Relaxed crystal structures

NiVO3 (Cc), relaxed in r2SCAN+U:
{"group": "Cc", "cell": {"a": 8.727, "b": 4.957, "c": 5.324, "beta": 121.08}, "sites": [["Ni", "4a", 0.29, 0.2425, 0.87], ["V", "4a", 1.0098, 0.2605, 0.9878], ["O", "4a", 0.9008, 0.444, 0.1726], ["O", "4a", 0.0335, 0.9235, 0.1749], ["O", "4a", 0.2235, 0.3888, 0.1759]]}

BiNiO3 (R3c), relaxed in r2SCAN+U:
{"group": "R3c", "cell": {"a": 5.468, "c": 14.196}, "sites": [["Bi", "6a", 0, 0, 0], ["Ni", "6a", 0, 0, 0.2127], ["O", "18b", 0.0641, 0.3543, 0.2824]]}

NaNiO2 (Cc), relaxed in r2SCAN+U:
{"group": "Cc", "cell": {"a": 2.997, "b": 4.956, "c": 10.63, "beta": 87.21}, "sites": [["Na", "4a", 0, 0.6839, 0.24], ["Ni", "4a", 0.0044, 0.3422, -0.0051], ["O", "4a", 0.0239, 0.0218, 0.0923], ["O", "4a", 0.9823, 0.6614, 0.8966]]}
